Relaxed point defects in BrTe2Li5 (Imm2)

Each is one defect in a periodic cell, named by the atoms that it adds and removes. Nearby atoms may have rearranged, and its site needn't be the most stable one. Unless it was free, the lattice is the bulk crystal's, which may come from another functional.

One Br vacancy (Br7Li40Te16, net moment 1 μB), relaxed in r2SCAN:
63
Lattice="9.074 0 -6.4505 -9.074 0 -6.4505 0 13.3763 -12.901" pbc="T T T"
Li 0 11.301 -20.957
Te 0 8.945 -19.369
Li -2.266 8.769 -17.727
Li 2.266 8.769 -17.727
Li -4.536 11.062 -17.667
Li 0 11.061 -17.669
Li 4.536 11.062 -17.667
Te -6.804 11.128 -16.145
Te -2.267 11.123 -16.139
Te 2.267 11.123 -16.139
Te 6.804 11.128 -16.145
Br -2.267 6.688 -15.891
Br 2.267 6.688 -15.891
Li 0 2.119 -14.517
Li -4.54 6.688 -14.455
Li 0 6.688 -14.454
Li 4.54 6.688 -14.455
Li -4.536 11.299 -14.5
Li 0 11.257 -14.517
Li 4.536 11.299 -14.5
Li -2.272 4.371 -14.437
Li 2.272 4.371 -14.437
Li -6.806 9.01 -14.443
Li -2.272 9.005 -14.437
Li 2.272 9.005 -14.437
Li 6.806 9.01 -14.443
Te -4.54 4.433 -12.915
Te 0 4.43 -12.911
Te 4.54 4.433 -12.915
Te -4.54 8.944 -12.915
Te 0 8.946 -12.911
Te 4.54 8.944 -12.915
Li -6.808 4.607 -11.277
Li -2.273 4.602 -11.274
Li 2.273 4.602 -11.274
Li 6.808 4.607 -11.277
Li -2.273 8.774 -11.274
Li 2.273 8.774 -11.274
Li -2.256 0 -11.239
Li 2.256 0 -11.239
Li -4.538 2.314 -11.216
Li 0 2.316 -11.203
Li 4.538 2.314 -11.216
Li 0 11.06 -11.203
Te -2.27 2.248 -9.694
Te 2.27 2.248 -9.694
Te -6.807 2.254 -9.688
Te 6.807 2.254 -9.688
Br -2.268 6.688 -9.444
Br 2.268 6.688 -9.444
Li 0 2.075 -8.056
Li -4.538 2.077 -8.05
Li 4.538 2.077 -8.05
Li -2.268 4.366 -7.992
Li 2.268 4.366 -7.992
Li 0 6.688 -8.006
Te 0 4.431 -6.468
Br -4.53 0 -6.216
Br 0 0 -6.218
Br 4.53 0 -6.216
Li -2.268 0 -4.78
Li 2.268 0 -4.78
Li 0 2.315 -4.768
